Relaxed structures from a DFT study of CH4 adsorbed on bare anatase TiO2(101)

They can include metastable forms and reference structures, such as a clean host or a free molecule. Learned potentials proposed many of the starting structures, and made any amorphous part.

A slab (CH4O96Ti48), relaxed in r2SCAN+rVV10 with the first 36 atoms held:
149
Lattice="11.3252 0 0 0 10.2475 0 0 0 30" pbc="T T F"
O 3.773 1.525 5
O 7.548 1.525 5
O 11.323 1.525 5
O 1.885 6.649 5
O 5.661 6.649 5
O 9.436 6.649 5
O 1.886 3.627 5.66
O 5.661 3.627 5.66
O 9.436 3.627 5.66
O 3.773 8.751 5.66
O 7.548 8.751 5.66
O 11.323 8.751 5.66
Ti 3.774 3.12 5.878
Ti 7.549 3.12 5.878
Ti 11.324 3.12 5.878
Ti 1.886 8.243 5.878
Ti 5.661 8.243 5.878
Ti 9.436 8.243 5.878
Ti 3.773 0.345 6.408
Ti 7.548 0.345 6.408
Ti 11.323 0.345 6.408
O 3.773 5.083 6.402
O 7.548 5.083 6.402
O 11.323 5.083 6.402
Ti 1.885 5.469 6.408
Ti 5.66 5.469 6.408
Ti 9.435 5.469 6.408
O 1.886 10.207 6.402
O 5.661 10.207 6.402
O 9.436 10.207 6.402
O 3.773 2.171 7.378
O 7.549 2.171 7.378
O 11.324 2.171 7.378
O 1.886 7.295 7.378
O 5.661 7.295 7.378
O 9.436 7.295 7.378
O 1.886 5.039 8.453
O 5.66 5.039 8.451
O 9.436 5.039 8.451
O 3.773 10.164 8.451
O 7.548 10.164 8.451
O 11.323 10.164 8.451
Ti 3.773 1.669 9.321
Ti 7.548 1.669 9.321
Ti 11.324 1.669 9.321
Ti 1.886 6.789 9.322
Ti 5.661 6.792 9.322
Ti 9.436 6.792 9.322
O 1.886 2.069 9.371
O 5.661 2.07 9.37
O 9.436 2.07 9.37
O 3.773 7.192 9.371
O 7.548 7.192 9.37
O 11.324 7.192 9.371
O 3.773 3.564 9.945
O 7.548 3.564 9.945
O 11.324 3.564 9.945
O 1.886 8.688 9.941
O 5.661 8.688 9.942
O 9.436 8.688 9.942
Ti 1.886 3.949 9.996
Ti 5.661 3.951 9.991
Ti 9.436 3.951 9.991
Ti -0.001 9.073 9.989
Ti 3.773 9.073 9.99
Ti 7.548 9.074 9.989
O -0.001 0.609 10.844
O 3.772 0.609 10.844
O 7.548 0.608 10.843
O 1.886 5.729 10.847
O 5.661 5.731 10.845
O 9.436 5.731 10.845
O 1.886 3.521 11.968
O 5.659 3.526 11.961
O 9.438 3.526 11.961
O -0.001 8.65 11.957
O 3.772 8.65 11.957
O 7.548 8.65 11.958
Ti 3.773 0.187 12.811
Ti 7.548 0.186 12.811
Ti 11.324 0.187 12.81
Ti 1.886 5.303 12.814
Ti 5.661 5.308 12.814
Ti 9.435 5.308 12.814
O 1.886 0.572 12.864
O 5.661 0.574 12.859
O 9.436 0.574 12.859
O -0.001 5.693 12.861
O 3.773 5.693 12.861
O 7.548 5.694 12.861
O 3.773 2.064 13.446
O 7.548 2.067 13.435
O 11.324 2.063 13.446
O 1.886 7.188 13.434
O 5.661 7.189 13.433
O 9.436 7.19 13.432
Ti 1.886 2.463 13.502
Ti 5.661 2.467 13.486
Ti 9.435 2.467 13.486
Ti -0.001 7.588 13.478
Ti 3.772 7.589 13.48
Ti 7.548 7.591 13.482
O 3.776 9.343 14.347
O 7.548 9.345 14.349
O 11.321 9.343 14.346
O 1.886 4.218 14.357
O 5.661 4.222 14.353
O 9.436 4.222 14.353
O 5.668 1.972 15.432
O 9.429 1.972 15.432
O 3.774 7.094 15.426
O 7.549 7.093 15.43
O 11.321 7.093 15.425
O 1.886 1.964 15.454
Ti 1.886 3.8 16.397
Ti 5.66 3.801 16.397
Ti 9.437 3.801 16.397
O 3.774 4.192 16.392
O 7.549 4.191 16.394
O 11.323 4.193 16.391
Ti 3.772 8.93 16.384
Ti 7.548 8.923 16.393
Ti 11.323 8.93 16.379
O 1.885 9.322 16.377
O 5.662 9.314 16.384
O 9.434 9.314 16.382
Ti 5.664 1.023 16.93
Ti 9.434 1.023 16.932
Ti 7.549 6.147 16.93
Ti -0.001 6.152 16.928
Ti 3.773 6.151 16.928
Ti 1.886 1.022 16.972
O 3.78 0.52 17.147
O 11.317 0.519 17.148
O 7.549 0.515 17.161
O 1.886 5.647 17.152
O 5.661 5.644 17.156
O 9.437 5.645 17.156
O 1.885 2.643 17.817
O 5.659 2.624 17.805
O 9.439 2.624 17.806
O 7.549 7.749 17.803
O 0.006 7.757 17.796
O 3.769 7.755 17.798
H 1.746 9.438 19.001
H 1.917 0.91 19.578
C 2.006 10.099 19.828
H 3.029 9.889 20.13
H 1.319 9.891 20.646

A slab (CH4O96Ti48), relaxed in r2SCAN+rVV10 with the first 36 atoms held:
149
Lattice="11.3252 0 0 0 10.2475 0 0 0 30" pbc="T T F"
O 3.773 1.525 5
O 7.548 1.525 5
O 11.323 1.525 5
O 1.885 6.649 5
O 5.661 6.649 5
O 9.436 6.649 5
O 1.886 3.627 5.66
O 5.661 3.627 5.66
O 9.436 3.627 5.66
O 3.773 8.751 5.66
O 7.548 8.751 5.66
O 11.323 8.751 5.66
Ti 3.774 3.12 5.878
Ti 7.549 3.12 5.878
Ti 11.324 3.12 5.878
Ti 1.886 8.243 5.878
Ti 5.661 8.243 5.878
Ti 9.436 8.243 5.878
Ti 3.773 0.345 6.408
Ti 7.548 0.345 6.408
Ti 11.323 0.345 6.408
O 3.773 5.083 6.402
O 7.548 5.083 6.402
O 11.323 5.083 6.402
Ti 1.885 5.469 6.408
Ti 5.66 5.469 6.408
Ti 9.435 5.469 6.408
O 1.886 10.207 6.402
O 5.661 10.207 6.402
O 9.436 10.207 6.402
O 3.773 2.171 7.378
O 7.549 2.171 7.378
O 11.324 2.171 7.378
O 1.886 7.295 7.378
O 5.661 7.295 7.378
O 9.436 7.295 7.378
O 1.886 5.039 8.453
O 5.66 5.04 8.451
O 9.436 5.04 8.451
O 3.773 10.164 8.451
O 7.548 10.164 8.45
O 11.323 10.164 8.451
Ti 3.773 1.669 9.321
Ti 7.548 1.67 9.321
Ti 11.323 1.669 9.321
Ti 1.886 6.789 9.322
Ti 5.661 6.792 9.322
Ti 9.436 6.792 9.322
O 1.886 2.069 9.371
O 5.661 2.07 9.37
O 9.436 2.07 9.37
O 3.773 7.192 9.371
O 7.548 7.192 9.37
O 11.324 7.192 9.371
O 3.773 3.564 9.945
O 7.548 3.565 9.945
O 11.324 3.564 9.945
O 1.886 8.688 9.941
O 5.661 8.688 9.941
O 9.436 8.688 9.941
Ti 1.886 3.949 9.996
Ti 5.661 3.951 9.991
Ti 9.436 3.951 9.991
Ti -0.001 9.073 9.989
Ti 3.772 9.073 9.989
Ti 7.548 9.074 9.989
O -0.001 0.609 10.844
O 3.772 0.609 10.844
O 7.548 0.608 10.843
O 1.886 5.729 10.847
O 5.661 5.732 10.844
O 9.436 5.732 10.844
O 1.886 3.521 11.968
O 5.659 3.526 11.961
O 9.438 3.526 11.961
O -0.001 8.651 11.957
O 3.772 8.651 11.957
O 7.548 8.651 11.958
Ti 3.773 0.188 12.81
Ti 7.548 0.187 12.811
Ti 11.324 0.188 12.81
Ti 1.886 5.303 12.814
Ti 5.661 5.309 12.814
Ti 9.435 5.309 12.814
O 1.886 0.573 12.864
O 5.66 0.575 12.858
O 9.436 0.575 12.859
O 3.773 5.693 12.861
O 7.548 5.695 12.86
O 11.324 5.693 12.861
O 3.773 2.064 13.446
O 7.548 2.067 13.435
O 11.324 2.064 13.446
O 1.886 7.189 13.434
O 5.661 7.19 13.432
O 9.436 7.19 13.432
Ti 1.886 2.463 13.502
Ti 5.661 2.467 13.486
Ti 9.435 2.467 13.486
Ti -0.001 7.589 13.479
Ti 3.772 7.589 13.479
Ti 7.548 7.591 13.482
O 3.776 9.344 14.347
O 7.548 9.345 14.348
O 11.321 9.344 14.346
O 1.886 4.219 14.357
O 5.661 4.223 14.353
O 9.435 4.223 14.353
O 5.668 1.973 15.432
O 9.429 1.973 15.432
O 3.775 7.095 15.425
O 7.548 7.094 15.429
O 11.321 7.094 15.425
O 1.885 1.964 15.454
Ti 1.886 3.801 16.397
Ti 5.66 3.802 16.397
Ti 9.437 3.802 16.397
O 3.774 4.193 16.391
O 7.548 4.192 16.393
O 11.323 4.193 16.391
Ti 3.773 8.931 16.381
Ti 7.548 8.924 16.392
Ti 11.323 8.931 16.381
O 1.886 9.323 16.375
O 5.662 9.316 16.382
O 9.434 9.316 16.382
Ti 5.663 1.024 16.931
Ti 9.433 1.024 16.931
Ti 7.548 6.148 16.93
Ti 3.772 6.153 16.928
Ti 11.324 6.152 16.928
Ti 1.885 1.023 16.972
O 3.78 0.521 17.149
O 11.316 0.521 17.149
O 7.548 0.516 17.161
O 1.886 5.648 17.152
O 5.66 5.646 17.155
O 9.436 5.646 17.155
O 1.886 2.645 17.817
O 5.659 2.625 17.805
O 9.437 2.625 17.805
O 7.548 7.75 17.803
O 0.004 7.757 17.797
O 3.767 7.757 17.796
H 1.887 9.442 18.969
H 1.857 0.92 19.56
C 1.874 10.11 19.831
H 0.981 9.891 20.412
H 2.768 9.92 20.421

A slab (CH4O96Ti48), relaxed in r2SCAN+rVV10 with the first 36 atoms held:
149
Lattice="11.3252 0 0 0 10.2475 0 0 0 30" pbc="T T F"
O 3.773 1.525 5
O 7.548 1.525 5
O 11.323 1.525 5
O 1.885 6.649 5
O 5.661 6.649 5
O 9.436 6.649 5
O 1.886 3.627 5.66
O 5.661 3.627 5.66
O 9.436 3.627 5.66
O 3.773 8.751 5.66
O 7.548 8.751 5.66
O 11.323 8.751 5.66
Ti 3.774 3.12 5.878
Ti 7.549 3.12 5.878
Ti 11.324 3.12 5.878
Ti 1.886 8.243 5.878
Ti 5.661 8.243 5.878
Ti 9.436 8.243 5.878
Ti 3.773 0.345 6.408
Ti 7.548 0.345 6.408
Ti 11.323 0.345 6.408
O 3.773 5.083 6.402
O 7.548 5.083 6.402
O 11.323 5.083 6.402
Ti 1.885 5.469 6.408
Ti 5.66 5.469 6.408
Ti 9.435 5.469 6.408
O 1.886 10.207 6.402
O 5.661 10.207 6.402
O 9.436 10.207 6.402
O 3.773 2.171 7.378
O 7.549 2.171 7.378
O 11.324 2.171 7.378
O 1.886 7.295 7.378
O 5.661 7.295 7.378
O 9.436 7.295 7.378
O 1.886 5.04 8.451
O 5.661 5.041 8.451
O 9.436 5.04 8.45
O 3.773 10.162 8.453
O 7.548 10.163 8.451
O 11.324 10.163 8.451
Ti 3.773 1.665 9.321
Ti 7.549 1.668 9.322
Ti 11.323 1.668 9.322
Ti 1.886 6.793 9.321
Ti 5.661 6.793 9.321
Ti 9.436 6.793 9.321
O 1.886 2.068 9.371
O 5.66 2.068 9.371
O 9.436 2.068 9.371
O 3.773 7.193 9.371
O 7.548 7.193 9.37
O 11.324 7.193 9.37
O 3.773 3.564 9.941
O 7.548 3.564 9.941
O 11.324 3.564 9.941
O 1.886 8.688 9.945
O 5.661 8.688 9.945
O 9.436 8.688 9.945
Ti 1.887 3.95 9.989
Ti 5.66 3.949 9.989
Ti 9.436 3.95 9.989
Ti 3.773 9.072 9.996
Ti 7.548 9.074 9.991
Ti 11.324 9.074 9.991
O 3.773 0.605 10.847
O 7.549 0.608 10.845
O 11.323 0.608 10.845
O 1.887 5.732 10.844
O 5.66 5.732 10.844
O 9.436 5.732 10.843
O 1.887 3.526 11.957
O 5.66 3.526 11.957
O 9.436 3.527 11.958
O 0 8.649 11.961
O 3.773 8.644 11.968
O 7.546 8.649 11.961
Ti 3.773 0.179 12.814
Ti 7.549 0.184 12.814
Ti 11.323 0.184 12.814
Ti 1.886 5.31 12.811
Ti 5.66 5.311 12.81
Ti 9.436 5.31 12.811
O 1.886 0.569 12.861
O 5.66 0.569 12.861
O 9.436 0.57 12.861
O 3.773 5.695 12.864
O 7.548 5.697 12.859
O 11.324 5.697 12.859
O 3.773 2.064 13.434
O 7.549 2.066 13.432
O 11.323 2.066 13.432
O 1.886 7.187 13.445
O 5.661 7.187 13.446
O 9.436 7.19 13.435
Ti 1.887 2.465 13.479
Ti 5.66 2.464 13.478
Ti 9.436 2.467 13.482
Ti 3.773 7.587 13.502
Ti 7.549 7.59 13.486
Ti 11.323 7.59 13.486
O 1.883 4.219 14.347
O 5.663 4.219 14.346
O 9.436 4.221 14.349
O 3.773 9.342 14.357
O 7.549 9.345 14.353
O 11.323 9.345 14.353
O 1.884 1.969 15.426
O 5.663 1.97 15.425
O 9.436 1.969 15.429
O 7.555 7.095 15.432
O 11.316 7.096 15.432
O 3.773 7.087 15.454
Ti 1.886 3.805 16.383
Ti 5.661 3.806 16.38
Ti 9.436 3.799 16.393
O 3.773 4.197 16.376
O 7.55 4.19 16.382
O 11.322 4.19 16.383
Ti -0.001 8.924 16.397
Ti 3.774 8.923 16.397
Ti 7.547 8.924 16.397
O 1.885 9.315 16.392
O 5.661 9.316 16.391
O 9.436 9.314 16.394
Ti 1.887 1.027 16.928
Ti 5.66 1.027 16.928
Ti 9.436 1.023 16.93
Ti 7.551 6.146 16.932
Ti 11.321 6.146 16.931
Ti 3.773 6.145 16.971
O 1.879 5.643 17.148
O 5.667 5.643 17.149
O 3.773 0.523 17.152
O 7.548 0.52 17.155
O 11.324 0.52 17.155
O 9.436 5.638 17.161
O 1.891 2.631 17.797
O 5.654 2.632 17.796
O 9.436 2.624 17.803
O 0 7.747 17.806
O 7.546 7.748 17.806
O 3.775 7.766 17.816
H 3.837 4.295 18.995
H 3.773 6.021 19.571
C 3.664 4.967 19.835
H 2.658 4.801 20.212
H 4.4 4.738 20.603

A slab (CH4O96Ti48), relaxed in r2SCAN+rVV10 with the first 36 atoms held:
149
Lattice="11.3252 0 0 0 10.2475 0 0 0 30" pbc="T T F"
O 3.773 1.525 5
O 7.548 1.525 5
O 11.323 1.525 5
O 1.885 6.649 5
O 5.661 6.649 5
O 9.436 6.649 5
O 1.886 3.627 5.66
O 5.661 3.627 5.66
O 9.436 3.627 5.66
O 3.773 8.751 5.66
O 7.548 8.751 5.66
O 11.323 8.751 5.66
Ti 3.774 3.12 5.878
Ti 7.549 3.12 5.878
Ti 11.324 3.12 5.878
Ti 1.886 8.243 5.878
Ti 5.661 8.243 5.878
Ti 9.436 8.243 5.878
Ti 3.773 0.345 6.408
Ti 7.548 0.345 6.408
Ti 11.323 0.345 6.408
O 3.773 5.083 6.402
O 7.548 5.083 6.402
O 11.323 5.083 6.402
Ti 1.885 5.469 6.408
Ti 5.66 5.469 6.408
Ti 9.435 5.469 6.408
O 1.886 10.207 6.402
O 5.661 10.207 6.402
O 9.436 10.207 6.402
O 3.773 2.171 7.378
O 7.549 2.171 7.378
O 11.324 2.171 7.378
O 1.886 7.295 7.378
O 5.661 7.295 7.378
O 9.436 7.295 7.378
O 1.885 5.04 8.451
O 5.661 5.04 8.451
O 9.436 5.04 8.45
O 3.773 10.162 8.453
O 7.548 10.163 8.451
O 11.324 10.163 8.451
Ti 3.773 1.666 9.322
Ti 7.548 1.669 9.322
Ti 11.323 1.669 9.322
Ti 1.886 6.793 9.321
Ti 5.661 6.793 9.321
Ti 9.436 6.793 9.321
O 1.886 2.068 9.371
O 5.66 2.068 9.371
O 9.436 2.068 9.37
O 3.773 7.193 9.371
O 7.548 7.193 9.37
O 11.323 7.193 9.37
O 3.773 3.564 9.941
O 7.548 3.564 9.941
O 11.323 3.564 9.941
O 1.886 8.688 9.945
O 5.66 8.688 9.945
O 9.436 8.688 9.945
Ti 1.886 3.949 9.989
Ti 5.66 3.949 9.989
Ti 9.436 3.95 9.989
Ti 3.773 9.073 9.995
Ti 7.548 9.074 9.991
Ti 11.323 9.074 9.991
O 3.773 0.605 10.846
O 7.548 0.608 10.844
O 11.323 0.608 10.844
O 1.886 5.732 10.845
O 5.66 5.732 10.844
O 9.436 5.731 10.843
O 1.886 3.526 11.957
O 5.659 3.526 11.957
O 9.435 3.526 11.958
O 0 8.649 11.96
O 3.773 8.644 11.967
O 7.546 8.649 11.96
Ti 3.773 0.179 12.815
Ti 7.548 0.184 12.814
Ti 11.322 0.184 12.814
Ti 1.886 5.31 12.811
Ti 5.66 5.309 12.811
Ti 9.435 5.309 12.812
O 1.886 0.569 12.861
O 5.66 0.569 12.861
O 9.435 0.57 12.86
O 3.773 5.695 12.864
O 7.547 5.696 12.859
O 11.323 5.696 12.859
O 3.773 2.064 13.434
O 7.548 2.065 13.433
O 11.323 2.065 13.433
O 1.885 7.187 13.445
O 5.66 7.186 13.445
O 9.435 7.19 13.432
Ti 1.886 2.464 13.479
Ti 5.659 2.464 13.48
Ti 9.435 2.466 13.482
Ti 3.773 7.587 13.5
Ti 7.548 7.59 13.484
Ti 11.322 7.59 13.484
O 1.884 4.218 14.348
O 5.661 4.218 14.348
O 9.435 4.22 14.349
O 3.773 9.341 14.357
O 7.548 9.345 14.352
O 11.323 9.345 14.352
O 1.884 1.968 15.427
O 5.661 1.968 15.427
O 9.435 1.967 15.429
O 7.556 7.095 15.429
O 11.312 7.095 15.429
O 3.773 7.087 15.452
Ti 1.885 3.804 16.382
Ti 5.659 3.803 16.384
Ti 9.435 3.795 16.393
O 3.772 4.194 16.381
O 7.549 4.186 16.383
O 11.32 4.186 16.383
Ti -0.001 8.922 16.396
Ti 3.773 8.921 16.399
Ti 7.547 8.922 16.396
O 1.885 9.314 16.392
O 5.661 9.313 16.391
O 9.436 9.312 16.393
Ti 1.886 1.026 16.929
Ti 5.66 1.025 16.929
Ti 9.436 1.02 16.93
Ti 7.55 6.144 16.927
Ti 11.318 6.144 16.927
Ti 3.773 6.145 16.966
O 1.876 5.644 17.138
O 5.667 5.642 17.143
O 3.773 0.521 17.154
O 7.547 0.518 17.155
O 11.324 0.518 17.156
O 9.434 5.636 17.159
O 1.893 2.63 17.798
O 5.655 2.628 17.799
O 9.435 2.621 17.804
O 0.001 7.744 17.804
O 7.545 7.744 17.804
O 3.773 7.761 17.817
H 3.761 4.283 19.081
H 3.114 5.882 19.623
C 3.799 5.063 19.843
H 4.813 5.444 19.94
H 3.489 4.612 20.784
